Relaxed crystal structures

RbNa5Be8O11 (P-1), relaxed in r2SCAN:
{"group": "P-1", "cell": {"a": 6.422, "b": 9.437, "c": 10.585, "alpha": 64.36, "beta": 89.38, "gamma": 70.17}, "sites": [["Rb", "2i", 0.2477, 0.2652, 0.438], ["Na", "2i", 0.0896, 0.8635, 0.6437], ["Na", "2i", 0.1283, 0.3602, 0.1278], ["Na", "2i", 0.2472, 0.0548, 0.0176], ["Na", "2i", 0.2514, 0.5552, 0.5275], ["Na", "2i", 0.2614, 0.7668, 0.9616], ["Be", "2i", 0.0396, 0.1568, 0.7159], ["Be", "2i", 0.0946, 0.6558, 0.2012], ["Be", "2i", 0.216, 0.3911, 0.8535], ["Be", "2i", 0.2759, 0.8875, 0.3499], ["Be", "2i", 0.3333, 0.2182, 0.7409], ["Be", "2i", 0.386, 0.7147, 0.2275], ["Be", "2i", 0.4457, 0.5881, 0.7748], ["Be", "2i", 0.4941, 0.9075, 0.754], ["O", "2i", 0.0172, 0.352, 0.9278], ["O", "2i", 0.0686, 0.8555, 0.4134], ["O", "2i", 0.0707, 0.3474, 0.6781], ["O", "2i", 0.1244, 0.8421, 0.1644], ["O", "2i", 0.2135, 0.573, 0.7815], ["O", "2i", 0.2877, 0.0648, 0.2893], ["O", "2i", 0.3044, 0.0404, 0.78], ["O", "2i", 0.3618, 0.5393, 0.2555], ["O", "2i", 0.4346, 0.235, 0.8762], ["O", "2i", 0.4686, 0.7415, 0.7812], ["O", "2i", 0.4839, 0.7312, 0.3614]]}

Na4Y3InO8 (C2), relaxed in r2SCAN:
{"group": "C2", "cell": {"a": 9.816, "b": 13.089, "c": 6, "beta": 146.75}, "sites": [["Y", "2a", 0, 0.0568, 0], ["Y", "2b", 0, 0.9427, 0.5], ["In", "2a", 0, 0.3166, 0], ["Y", "2b", 0, 0.6833, 0.5], ["Na", "2a", 0, 0.5679, 0], ["Na", "2a", 0, 0.8053, 0], ["Na", "2b", 0, 0.4276, 0.5], ["Na", "2b", 0, 0.1962, 0.5], ["O", "4c", 0.2316, 0.0619, 0.001], ["O", "4c", 0.7642, 0.9362, 0.4956], ["O", "4c", 0.2448, 0.3136, 0.0395], ["O", "4c", 0.7466, 0.688, 0.4575]]}

Na4Lu3ScO8 (C2), relaxed in r2SCAN:
{"group": "C2", "cell": {"a": 9.594, "b": 12.807, "c": 5.889, "beta": 146.65}, "sites": [["Lu", "2a", 0, 0.0567, 0], ["Lu", "2b", 0, 0.9429, 0.5], ["Sc", "2a", 0, 0.3161, 0], ["Lu", "2b", 0, 0.6842, 0.5], ["Na", "2a", 0, 0.5691, 0], ["Na", "2a", 0, 0.8059, 0], ["Na", "2b", 0, 0.4287, 0.5], ["Na", "2b", 0, 0.1961, 0.5], ["O", "4c", 0.2323, 0.0624, 0.0011], ["O", "4c", 0.7632, 0.9356, 0.4922], ["O", "4c", 0.2444, 0.314, 0.0447], ["O", "4c", 0.7406, 0.6899, 0.4451]]}

NaLuO2 (C2/c), relaxed in r2SCAN:
{"group": "C2/c", "cell": {"a": 9.618, "b": 19.528, "c": 5.885, "beta": 146.05}, "sites": [["Lu", "4e", 0, 0.0369, 0.25], ["Lu", "4e", 0, 0.2079, 0.25], ["Lu", "4e", 0, 0.3795, 0.25], ["Na", "4e", 0, 0.547, 0.25], ["Na", "4e", 0, 0.708, 0.25], ["Na", "4e", 0, 0.8705, 0.25], ["O", "8f", 0.232, 0.0409, 0.2506], ["O", "8f", 0.2583, 0.2075, 0.2978], ["O", "8f", 0.2547, 0.3768, 0.298]]}
